Relaxed structures: P63/mcm Zr5Ge3(0001) on R-3c Al2O3(0001)

1 cell of Zr5Ge3(0001) on 3 of Al2O3(0001), with [2-1-10] along [10-10]; the film is strained by +2.0% and +2.0% in the plane and −0.8% along its normal. The learned potential PET-MAD placed the film on the substrate, for up to three pairs of terminations. DFT then relaxed up to 6 Å on each side of the interface, with the rest of the substrate held and the rest of the film rigid, and the same atoms of each slab alone.

The interface (48 Al, 15 Ge, 72 O and 25 Zr atoms), relaxed in r2SCAN+rVV10:
160
Lattice="0 8.2256 0 -7.1236 -4.1128 0 0 0 43.2" pbc="T T F"
Al -2.374 -1.37 6.84
Al -4.748 2.742 6.84
Al 0.001 2.742 6.84
O -6.32 -2.845 7.033
O -4.053 -1.332 7.032
O -6.249 0.062 7.032
O -1.5 0.062 7.032
O -3.945 1.268 7.033
O -6.427 2.781 7.032
O -1.678 2.781 7.032
O -3.874 4.175 7.032
O -1.571 5.381 7.033
Al -2.374 1.37 7.915
Al -4.749 5.483 7.915
Al 0 5.483 7.915
Al -4.749 0 8.178
Al 0 0 8.178
Al -2.374 4.112 8.178
O -5.489 -1.463 9.179
O -3.112 0.089 9.179
O -5.646 1.371 9.18
O -0.896 1.371 9.18
O -3.115 2.649 9.179
O -5.486 4.202 9.179
O -0.737 4.202 9.179
O -3.271 5.484 9.18
O -0.74 6.762 9.179
Al -4.749 2.741 10.054
Al 0 2.741 10.054
Al -2.374 6.854 10.054
Al -4.749 -2.742 10.511
Al -2.375 1.371 10.511
Al 0 5.484 10.511
O -6.396 -2.631 11.356
O -3.829 -1.371 11.356
O -6.396 -0.111 11.356
O -1.647 -0.111 11.356
O -4.022 1.482 11.356
O -6.203 2.742 11.356
O -1.454 2.742 11.356
O -4.022 4.001 11.356
O -1.647 5.595 11.356
Al -4.749 0 12.194
Al 0 0 12.194
Al -2.374 4.113 12.194
Al -2.374 -1.371 12.677
Al -4.749 2.742 12.677
Al 0 2.742 12.677
O -5.476 -1.259 13.515
O -3.295 0 13.515
O -5.476 1.26 13.515
O -0.727 1.259 13.515
O -3.102 2.853 13.515
O -5.669 4.113 13.515
O -0.92 4.113 13.515
O -3.102 5.372 13.515
O -0.727 6.966 13.515
Al -4.749 -2.742 14.353
Al -2.374 1.371 14.353
Al 0 5.484 14.353
Al -4.749 0 14.836
Al 0 0 14.836
Al -2.374 4.113 14.836
O -6.203 -2.742 15.674
O -4.022 -1.482 15.674
O -6.396 0.111 15.674
O -1.647 0.111 15.674
O -3.829 1.371 15.674
O -6.396 2.63 15.674
O -1.647 2.631 15.674
O -4.022 4.224 15.674
O -1.454 5.484 15.674
Al -2.374 -1.371 16.512
Al -4.749 2.742 16.512
Al 0 2.742 16.512
Al -4.749 -2.742 16.994
Al -2.374 1.371 16.994
Al 0 5.484 16.994
O -5.669 -1.371 17.832
O -3.102 -0.111 17.832
O -5.476 1.482 17.832
O -0.727 1.482 17.832
O -3.295 2.742 17.832
O -5.476 4.001 17.832
O -0.727 4.001 17.832
O -3.102 5.595 17.832
O -0.92 6.855 17.832
Al -4.753 0.001 18.667
Al -7.122 4.109 18.668
Al -2.372 4.116 18.666
Al -4.761 2.734 19.157
Al -0.001 2.756 19.157
Al -2.362 6.849 19.157
O -6.385 -2.84 20.007
O -4.016 -1.277 20.007
O -6.213 -0.003 20.014
O -1.456 0.019 19.981
O -4.006 1.252 19.979
O -6.389 2.847 20.016
O -1.661 2.842 19.979
O -3.847 4.116 20.004
O -1.646 5.383 20.014
Al -2.376 1.372 20.861
Al -4.749 5.483 20.88
Al -0.001 5.485 21.029
Al -4.732 -0.005 21.272
Al -0.004 0.019 21.275
Al -2.388 4.099 21.271
O -3.095 0.075 22.138
O -0.89 1.398 22.144
O -3.138 2.642 22.132
O -5.464 -1.445 22.18
O -5.611 1.279 22.154
O -5.514 4.213 22.182
O -0.836 4.219 22.15
O -3.268 5.45 22.181
O -0.682 6.843 22.155
Al -4.824 2.676 22.798
Al -0.013 2.847 22.804
Al -2.288 6.817 22.797
Zr -4.754 -2.74 23.915
Zr -2.37 1.375 23.887
Ge -7.116 -1.897 25.281
Ge -2.834 -1.097 25.274
Ge -4.279 2.994 25.273
Zr -5.381 0.381 25.52
Zr -7.119 3.418 25.531
Zr -1.751 4.439 25.529
Zr -2.361 1.371 26.772
Zr -4.744 5.465 26.771
Zr -7.111 -0.773 28.096
Ge -4.353 -0.233 28.137
Zr -5.275 2.426 28.097
Zr -1.804 6.524 28.106
Ge -7.113 -3.692 28.152
Ge -2.737 3.888 28.154
Zr -2.369 1.363 29.532
Zr -4.742 5.476 29.53
Ge -7.118 -1.81 30.917
Ge -2.742 -1.162 30.918
Zr -5.298 0.313 30.917
Ge -4.37 2.95 30.918
Zr -7.117 3.465 30.919
Zr -1.809 4.428 30.918
Zr -2.365 1.365 32.319
Zr -4.741 5.478 32.319
Zr -7.116 -0.702 33.648
Zr -5.327 2.402 33.65
Zr -1.786 6.512 33.647
Ge -7.116 -3.647 33.721
Ge -4.334 -0.238 33.718
Ge -2.773 3.871 33.717
Zr -2.372 1.363 35.261
Zr -4.739 5.477 35.259
Zr -5.335 0.336 36.322
Zr -7.119 3.433 36.329
Zr -1.778 4.448 36.324
Ge -7.115 -1.795 36.387
Ge -2.724 -1.173 36.389
Ge -4.382 2.942 36.391

The strained slab of P63/mcm Zr5Ge3(0001) alone (15 Ge and 25 Zr atoms), relaxed in r2SCAN+rVV10:
40
Lattice="0 8.2256 0 -7.1236 -4.1128 0 0 0 25.6" pbc="T T F"
Zr -4.744 -2.704 6.61
Zr -2.408 1.343 6.61
Ge -2.78 -1.14 7.812
Ge -0.002 2.28 7.766
Ge -4.353 2.969 7.766
Zr -5.322 0.328 8.108
Zr -7.116 3.501 8.135
Zr -1.844 4.407 8.135
Zr -2.361 1.371 9.317
Zr -4.746 5.467 9.317
Zr -7.116 -0.753 10.698
Ge -4.346 -0.236 10.732
Zr -5.284 2.421 10.699
Zr -1.791 6.514 10.719
Ge -7.113 -3.683 10.764
Ge -2.744 3.883 10.764
Zr -2.37 1.365 12.118
Zr -4.744 5.477 12.116
Ge -7.12 -1.808 13.503
Ge -2.744 -1.161 13.504
Zr -5.3 0.314 13.503
Ge -4.371 2.952 13.504
Zr -7.119 3.466 13.504
Zr -1.811 4.43 13.504
Zr -2.367 1.367 14.905
Zr -4.743 5.48 14.904
Zr -7.118 -0.701 16.234
Zr -5.329 2.403 16.236
Zr -1.788 6.514 16.232
Ge -7.118 -3.646 16.306
Ge -4.336 -0.236 16.303
Ge -2.775 3.873 16.302
Zr -2.374 1.365 17.847
Zr -4.74 5.479 17.845
Zr -5.337 0.338 18.908
Zr -7.121 3.435 18.915
Zr -1.779 4.449 18.91
Ge -7.117 -1.793 18.972
Ge -2.726 -1.171 18.975
Ge -4.384 2.944 18.976

The interface (48 Al, 15 Ge, 72 O and 25 Zr atoms), relaxed in r2SCAN+rVV10:
160
Lattice="0 8.2256 0 -7.1236 -4.1128 0 0 0 44.8" pbc="T T F"
Al -2.374 -1.37 7.053
Al -4.748 2.742 7.053
Al 0.001 2.742 7.053
O -6.32 -2.845 7.245
O -4.053 -1.332 7.245
O -6.249 0.062 7.245
O -1.5 0.062 7.245
O -3.945 1.268 7.245
O -6.427 2.781 7.245
O -1.678 2.781 7.245
O -3.874 4.175 7.245
O -1.571 5.381 7.245
Al -2.374 1.37 8.128
Al -4.749 5.483 8.128
Al 0 5.483 8.128
Al -4.749 0 8.391
Al 0 0 8.391
Al -2.374 4.112 8.391
O -5.489 -1.463 9.391
O -3.112 0.089 9.392
O -5.646 1.371 9.393
O -0.896 1.371 9.393
O -3.115 2.649 9.391
O -5.486 4.202 9.392
O -0.737 4.202 9.392
O -3.271 5.484 9.393
O -0.74 6.762 9.391
Al -4.749 2.741 10.266
Al 0 2.741 10.266
Al -2.374 6.854 10.266
Al -4.749 -2.742 10.723
Al -2.375 1.371 10.723
Al 0 5.484 10.723
O -6.396 -2.631 11.569
O -3.829 -1.371 11.569
O -6.396 -0.111 11.569
O -1.647 -0.111 11.569
O -4.022 1.482 11.569
O -6.203 2.742 11.569
O -1.454 2.742 11.569
O -4.022 4.001 11.569
O -1.647 5.595 11.569
Al -4.749 0 12.407
Al 0 0 12.407
Al -2.374 4.113 12.407
Al -2.374 -1.371 12.89
Al -4.749 2.742 12.89
Al 0 2.742 12.89
O -5.476 -1.259 13.728
O -3.295 0 13.728
O -5.476 1.26 13.728
O -0.727 1.259 13.728
O -3.102 2.853 13.728
O -5.669 4.113 13.728
O -0.92 4.113 13.728
O -3.102 5.372 13.728
O -0.727 6.966 13.728
Al -4.749 -2.742 14.566
Al -2.374 1.371 14.566
Al 0 5.484 14.566
Al -4.749 0 15.048
Al 0 0 15.048
Al -2.374 4.113 15.048
O -6.203 -2.742 15.886
O -4.022 -1.482 15.886
O -6.396 0.111 15.886
O -1.647 0.111 15.886
O -3.829 1.371 15.886
O -6.396 2.63 15.886
O -1.647 2.631 15.886
O -4.022 4.224 15.886
O -1.454 5.484 15.886
Al -2.374 -1.371 16.724
Al -4.749 2.742 16.724
Al 0 2.742 16.724
Al -4.749 -2.742 17.207
Al -2.374 1.371 17.207
Al 0 5.484 17.207
O -5.669 -1.371 18.045
O -3.102 -0.111 18.045
O -5.476 1.482 18.045
O -0.727 1.482 18.045
O -3.295 2.742 18.045
O -5.476 4.001 18.045
O -0.727 4.001 18.045
O -3.102 5.595 18.045
O -0.92 6.855 18.045
Al -7.121 -4.108 18.877
Al -4.746 -0.004 18.876
Al -2.38 4.113 18.876
Al -2.386 -1.36 19.372
Al -4.733 2.747 19.371
Al -0.003 2.726 19.372
O -6.393 -2.855 20.205
O -4.025 -1.261 20.202
O -6.214 0.022 20.184
O -6.409 2.834 20.183
O -3.827 4.115 20.205
O -1.623 5.37 20.183
O -1.484 -0.003 20.261
O -4.007 1.29 20.261
O -1.629 2.826 20.265
Al 0 5.485 21.023
Al -4.748 -2.741 21.214
Al -2.374 1.369 21.287
Al -4.76 -0.003 21.467
Al -7.113 4.102 21.468
Al -2.371 4.126 21.469
O -5.486 -1.406 22.304
O -5.534 4.177 22.304
O -3.222 5.457 22.305
O -3.243 0.122 22.448
O -5.637 1.387 22.367
O -0.729 4.189 22.371
O -0.752 6.76 22.368
O -0.857 1.235 22.46
O -3.016 2.753 22.465
Al -7.091 -1.468 22.927
Al -2.468 -1.349 22.932
Al -4.684 2.816 22.935
Zr -7.115 1.362 23.992
Ge -6.737 -1.101 25.417
Ge -5.202 2.949 25.425
Ge -2.326 6.367 25.416
Zr -4.09 0.325 25.517
Zr -0.616 0.403 25.478
Zr -2.425 3.378 25.462
Zr -4.753 -2.736 26.567
Zr -0.005 5.463 26.798
Zr -2.371 -0.747 28.123
Zr -4.192 2.394 28.125
Zr -0.563 2.418 28.123
Ge -6.729 3.902 28.132
Ge -2.414 4.531 28.122
Ge -5.117 -0.246 28.15
Zr -4.75 5.478 29.498
Zr -0.014 5.47 29.513
Ge -6.761 -1.163 30.909
Zr -4.201 0.315 30.909
Zr -0.566 0.313 30.909
Ge -5.134 2.951 30.909
Zr -2.385 3.465 30.91
Ge -2.386 6.416 30.909
Zr -4.76 5.476 32.296
Zr -0.01 5.477 32.296
Zr -2.377 -0.73 33.684
Ge -5.141 -0.265 33.692
Zr -4.207 2.405 33.683
Zr -0.577 2.422 33.685
Ge -6.721 3.906 33.693
Ge -2.417 4.568 33.694
Zr -0.007 5.48 35.026
Zr -4.765 -2.748 35.278
Zr -4.158 0.345 36.27
Zr -0.616 0.346 36.266
Zr -2.387 3.415 36.27
Ge -6.745 -1.106 36.505
Ge -5.183 2.937 36.5
Ge -2.347 6.379 36.494
Zr -0.012 5.484 37.726

The strained slab of P63/mcm Zr5Ge3(0001) alone (15 Ge and 25 Zr atoms), relaxed in r2SCAN+rVV10:
40
Lattice="0 8.2256 0 -7.1236 -4.1128 0 0 0 26.88" pbc="T T F"
Zr -7.114 1.35 6.606
Ge -6.764 -1.139 7.802
Ge -5.148 2.923 7.806
Ge -2.329 6.409 7.785
Zr -4.175 0.303 8.087
Zr -0.567 0.327 8.076
Zr -2.378 3.439 8.066
Zr -4.745 5.482 9.059
Zr 0 5.461 9.284
Zr -2.373 -0.757 10.64
Zr -4.184 2.397 10.649
Zr -0.542 2.409 10.649
Ge -5.126 -0.26 10.686
Ge -6.704 3.888 10.674
Ge -2.402 4.545 10.668
Zr -4.741 5.472 12.033
Zr -0.003 5.466 12.034
Ge -6.752 -1.167 13.441
Zr -4.191 0.311 13.441
Zr -0.556 0.308 13.441
Ge -5.125 2.946 13.441
Zr -2.376 3.46 13.442
Ge -2.377 6.411 13.441
Zr -4.75 5.472 14.828
Zr 0 5.473 14.828
Zr -2.367 -0.734 16.216
Ge -5.131 -0.269 16.224
Zr -4.197 2.401 16.216
Zr -0.568 2.418 16.217
Ge -6.711 3.902 16.225
Ge -2.407 4.563 16.226
Zr -7.121 1.363 17.558
Zr -4.755 5.474 17.81
Zr -4.148 0.341 18.802
Zr -0.606 0.342 18.799
Zr -2.378 3.41 18.802
Ge -6.735 -1.111 19.037
Ge -5.174 2.932 19.032
Ge -2.337 6.374 19.026
Zr -0.002 5.479 20.258

The interface (48 Al, 15 Ge, 72 O and 25 Zr atoms), relaxed in r2SCAN+rVV10:
160
Lattice="0 8.2256 0 -7.1236 -4.1128 0 0 0 44.8" pbc="T T F"
Al -2.374 -1.37 7.293
Al -4.748 2.742 7.293
Al 0.001 2.742 7.293
O -6.32 -2.845 7.485
O -4.053 -1.332 7.485
O -6.249 0.062 7.485
O -1.5 0.062 7.485
O -3.945 1.268 7.485
O -6.427 2.781 7.485
O -1.678 2.781 7.485
O -3.874 4.175 7.485
O -1.571 5.381 7.485
Al -2.374 1.37 8.368
Al -4.749 5.483 8.368
Al 0 5.483 8.368
Al -4.749 0 8.631
Al 0 0 8.631
Al -2.374 4.112 8.631
O -5.489 -1.463 9.631
O -3.112 0.089 9.632
O -5.646 1.371 9.633
O -0.896 1.371 9.633
O -3.115 2.649 9.631
O -5.486 4.202 9.632
O -0.737 4.202 9.632
O -3.271 5.484 9.633
O -0.74 6.762 9.631
Al -4.749 2.741 10.507
Al 0 2.741 10.507
Al -2.374 6.854 10.507
Al -4.749 -2.742 10.963
Al -2.375 1.371 10.963
Al 0 5.484 10.963
O -6.396 -2.631 11.809
O -3.829 -1.371 11.809
O -6.396 -0.111 11.809
O -1.647 -0.111 11.809
O -4.022 1.482 11.809
O -6.203 2.742 11.809
O -1.454 2.742 11.809
O -4.022 4.001 11.809
O -1.647 5.595 11.809
Al -4.749 0 12.647
Al 0 0 12.647
Al -2.374 4.113 12.647
Al -2.374 -1.371 13.13
Al -4.749 2.742 13.13
Al 0 2.742 13.13
O -5.476 -1.259 13.968
O -3.295 0 13.968
O -5.476 1.26 13.968
O -0.727 1.259 13.968
O -3.102 2.853 13.968
O -5.669 4.113 13.968
O -0.92 4.113 13.968
O -3.102 5.372 13.968
O -0.727 6.966 13.968
Al -4.749 -2.742 14.806
Al -2.374 1.371 14.806
Al 0 5.484 14.806
Al -4.749 0 15.288
Al 0 0 15.288
Al -2.374 4.113 15.288
O -6.203 -2.742 16.127
O -4.022 -1.482 16.127
O -6.396 0.111 16.127
O -1.647 0.111 16.127
O -3.829 1.371 16.127
O -6.396 2.63 16.127
O -1.647 2.631 16.127
O -4.022 4.224 16.127
O -1.454 5.484 16.127
Al -2.374 -1.371 16.965
Al -4.749 2.742 16.965
Al 0 2.742 16.965
Al -4.749 -2.742 17.447
Al -2.374 1.371 17.447
Al 0 5.484 17.447
O -5.669 -1.371 18.285
O -3.102 -0.111 18.285
O -5.476 1.482 18.285
O -0.727 1.482 18.285
O -3.295 2.742 18.285
O -5.476 4.001 18.285
O -0.727 4.001 18.285
O -3.102 5.595 18.285
O -0.92 6.855 18.285
Al -4.749 0 19.125
Al 0 0 19.123
Al -2.374 4.113 19.129
Al -4.747 2.742 19.601
Al -0.002 2.744 19.601
Al -2.375 6.852 19.601
O -6.392 -2.836 20.453
O -4.018 -1.268 20.466
O -6.211 0 20.466
O -1.472 -0.003 20.451
O -4.018 1.266 20.466
O -6.383 2.84 20.453
O -1.642 2.844 20.455
O -3.839 4.112 20.454
O -1.644 5.381 20.455
Al -2.373 1.372 21.382
Al -4.749 5.48 21.381
Al -0.003 5.484 21.385
Al -4.749 -0.001 21.74
Al 0 0 21.729
Al -2.375 4.112 21.744
O -5.448 -1.434 22.647
O -3.159 0.108 22.647
O -5.639 1.319 22.648
O -0.924 1.305 22.594
O -3.07 2.657 22.607
O -0.771 4.237 22.606
O -5.532 4.259 22.593
O -3.287 5.441 22.608
O -0.668 6.775 22.587
Al -0.043 2.726 23.114
Al -4.745 2.786 23.115
Al -2.333 6.825 23.114
Zr -4.764 -2.464 24.707
Zr -6.849 1.246 24.738
Zr -2.587 1.205 24.71
Ge -0.212 2.617 25.466
Ge -4.734 2.996 25.467
Ge -2.14 6.709 25.466
Zr -7.118 4.115 26.345
Zr -2.373 4.102 26.358
Ge -1.991 1.578 27.861
Ge -4.748 5.041 27.863
Ge -0.387 5.712 27.87
Zr -6.531 -1.029 27.998
Zr -2.986 -1.025 27.977
Zr -4.743 2.053 27.999
Zr -7.121 -4.101 29.224
Zr -2.385 4.099 29.227
Zr -4.747 -2.105 30.683
Zr -6.567 1.047 30.683
Zr -2.932 1.044 30.683
Ge -0.372 2.522 30.683
Ge -4.748 3.17 30.683
Ge -1.999 6.636 30.682
Zr -7.122 4.108 32.07
Zr -2.374 4.109 32.07
Zr -6.574 -1.055 33.471
Zr -2.924 -1.055 33.469
Ge -1.989 1.588 33.455
Zr -4.746 2.102 33.47
Ge -4.749 5.038 33.452
Ge -0.384 5.702 33.456
Zr -7.122 4.11 34.85
Zr -2.376 4.106 34.848
Zr -4.75 -2.071 36.046
Zr -6.544 1.034 36.051
Zr -2.954 1.032 36.051
Ge -0.417 2.498 36.382
Ge -4.749 3.218 36.385
Ge -1.957 6.611 36.373
Zr -2.374 4.116 37.56
Zr -0.002 8.223 37.56

The strained slab of P63/mcm Zr5Ge3(0001) alone (15 Ge and 25 Zr atoms), relaxed in r2SCAN+rVV10:
40
Lattice="0 8.2256 0 -7.1236 -4.1128 0 0 0 25.6" pbc="T T F"
Ge -0.306 2.547 6.54
Ge -4.743 3.088 6.54
Ge -2.049 6.656 6.554
Zr -4.734 -2.191 6.701
Zr -6.618 1.068 6.716
Zr -2.855 1.066 6.702
Zr -7.103 4.111 7.74
Zr -2.371 4.079 7.74
Zr -6.57 -1.066 9.327
Zr -2.956 -1.046 9.323
Ge -1.97 1.581 9.32
Zr -4.746 2.094 9.327
Ge -4.739 5.012 9.32
Ge -0.411 5.71 9.317
Zr -7.12 4.107 10.689
Zr -2.377 4.095 10.69
Zr -4.744 -2.115 12.096
Zr -6.564 1.037 12.098
Zr -2.929 1.034 12.097
Ge -0.369 2.513 12.097
Ge -4.745 3.16 12.097
Ge -1.996 6.626 12.096
Zr -7.119 4.099 13.483
Zr -2.371 4.099 13.484
Zr -6.571 -1.065 14.884
Zr -2.921 -1.065 14.883
Ge -1.986 1.578 14.869
Zr -4.743 2.093 14.884
Ge -4.746 5.028 14.866
Ge -0.381 5.693 14.87
Zr -7.119 4.1 16.264
Zr -2.373 4.097 16.262
Zr -4.747 -2.08 17.46
Zr -6.541 1.024 17.465
Zr -2.951 1.023 17.465
Ge -0.414 2.489 17.796
Ge -4.746 3.208 17.799
Ge -1.954 6.601 17.787
Zr -7.122 4.1 18.974
Zr -2.372 4.106 18.974
